Relaxed crystal structures

Sc3B2N4 (Immm), relaxed in r2SCAN:
{"group": "Immm", "cell": {"a": 3.114, "b": 5.763, "c": 10.008}, "sites": [["Sc", "2a", 0, 0, 0], ["Sc", "4j", 0.5, 0, 0.296], ["B", "4h", 0, 0.1461, 0.5], ["N", "8l", 0, 0.2639, 0.3727]]}

Sc3B2N4 (P-1), relaxed in r2SCAN:
{"group": "P-1", "cell": {"a": 6.573, "b": 5.767, "c": 3.261, "alpha": 63.17, "beta": 59.77, "gamma": 89.78}, "sites": [["Sc", "1d", 0.5, 0, 0], ["Sc", "1c", 0, 0.5, 0], ["Sc", "1e", 0.5, 0.5, 0], ["B", "2i", 0.137, 0.0082, 0.974], ["N", "2i", 0.2624, 0.2485, 0.9133], ["N", "2i", 0.2401, 0.7687, 0.0074]]}

Sc3Al2N4 (P-3m1), relaxed in r2SCAN:
{"group": "P-3m1", "cell": {"a": 3.096, "c": 12.321}, "sites": [["Sc", "1a", 0, 0, 0], ["N", "2d", "1/3", "2/3", 0.109], ["Sc", "2d", "1/3", "2/3", 0.7921], ["N", "2c", 0, 0, 0.3289], ["Al", "2d", "1/3", "2/3", 0.4057]]}

Sc3Al2N4 (R-3m), relaxed in r2SCAN:
{"group": "R-3m", "cell": {"a": 3.116, "c": 37.534}, "sites": [["Sc", "3a", 0, 0, 0], ["N", "6c", 0, 0, 0.3693], ["Sc", "6c", 0, 0, 0.2659], ["N", "6c", 0, 0, 0.1091], ["Al", "6c", 0, 0, 0.4653]]}

Sc3Al2N4 (P3m1), relaxed in r2SCAN:
{"group": "P3m1", "cell": {"a": 3.137, "c": 12.538}, "sites": [["Sc", "1a", 0, 0, 0], ["N", "1b", "1/3", "2/3", 0.0949], ["Sc", "1c", "2/3", "1/3", 0.2015], ["N", "1a", 0, 0, 0.3096], ["Sc", "1b", "1/3", "2/3", 0.4016], ["N", "1c", "2/3", "1/3", 0.532], ["Al", "1a", 0, 0, 0.593], ["N", "1a", 0, 0, 0.7389], ["Al", "1c", "2/3", "1/3", 0.7961]]}

Eu3B2N4 (Immm), relaxed in r2SCAN:
{"group": "Immm", "cell": {"a": 3.7, "b": 6.559, "c": 10.946}, "sites": [["Eu", "2a", 0, 0, 0], ["Eu", "4j", 0.5, 0, 0.2979], ["B", "4h", 0, 0.2109, 0.5], ["N", "8l", 0, 0.2488, 0.3791]]}

Ca3B2N4 (Immm), no spin, relaxed in r2SCAN:
{"group": "Immm", "cell": {"a": 3.538, "b": 6.401, "c": 10.804}, "sites": [["Ca", "2a", 0, 0, 0], ["Ca", "4j", 0.5, 0, 0.2951], ["B", "4h", 0, 0.2163, 0.5], ["N", "8l", 0, 0.2481, 0.378]]}
